Relaxed point defects in InZn4Li7Si4S16 (P2)

Each is one defect in a periodic cell, named by the atoms that it adds and removes. Nearby atoms may have rearranged, and its site needn't be the most stable one. Unless it was free, the lattice is the bulk crystal's, which may come from another functional.

One Zn vacancy (In2Li14S32Si8Zn7), relaxed in r2SCAN:
63
Lattice="-8.1906 0 7.758 0.0098 -10.2083 -7.7913 8.1906 -20.4166 -7.758" pbc="T T T"
S 6.236 -24.158 -11.849
Li 4.147 -25.466 -11.7
Zn 4.095 -20.388 -11.638
Si 2.112 -23.039 -9.777
S 3.8 -21.79 -9.807
Li 2.154 -17.803 -9.801
S 4.377 -26.808 -9.71
Li 6.163 -22.752 -9.532
S 5.529 -19.176 -8.22
S 2.121 -24.198 -7.975
S 2.134 -13.986 -7.983
Zn 4.121 -25.449 -7.778
In 0.097 -20.388 -7.825
Li 0.018 -15.25 -7.776
S 2.14 -19.059 -7.624
In -0.233 -9.687 -7.156
Li 5.991 -17.957 -6.056
S 3.83 -16.62 -5.902
S 0.393 -26.844 -5.828
Li 2.277 -22.894 -5.849
S -0.235 -21.797 -5.805
Si 2.072 -17.849 -5.848
Li -2.058 -17.666 -5.813
S 0.277 -16.685 -5.793
Li 2.077 -12.947 -5.777
S 4.506 -21.801 -5.741
Si -1.993 -12.91 -5.719
S -0.121 -11.995 -5.668
S 2.155 -8.882 -4.157
S 2.157 -19.127 -4.128
Li 0.021 -10.177 -4.057
S -2.039 -14.199 -4.008
Zn -4.029 -10.203 -3.96
Zn 0.05 -25.469 -3.936
S -2.178 -19.059 -3.836
Zn -0.055 -15.431 -3.806
Li -0.028 -20.311 -3.739
S -2.093 -8.864 -3.741
S 1.96 -14.177 -3.635
S -3.93 -16.506 -2.052
Si -2.057 -7.574 -2.055
Si -2.269 -17.893 -2.015
Li 2.05 -17.786 -2.033
Li -2.068 -12.831 -2.004
S 0.24 -11.652 -2.023
S -4.311 -11.51 -1.959
S -0.242 -6.451 -2.019
S -0.362 -16.823 -1.943
Si -6.21 -12.659 -1.898
S 0.294 -21.615 -1.708
S -2.046 -8.825 -0.219
Zn -4.117 -15.308 -0.087
Li 0.027 -15.327 -0.045
Zn -4.035 -10.207 -0.007
S -5.774 -8.709 0.099
S -2.094 -14.026 0.175
S -2.099 -3.829 0.232
Si -2.034 -12.803 1.912
S -3.827 -11.564 1.922
Si -5.957 -7.559 1.913
S -4.258 -6.282 1.954
Li -4.221 -4.906 3.887
S -6.257 -3.63 4.094
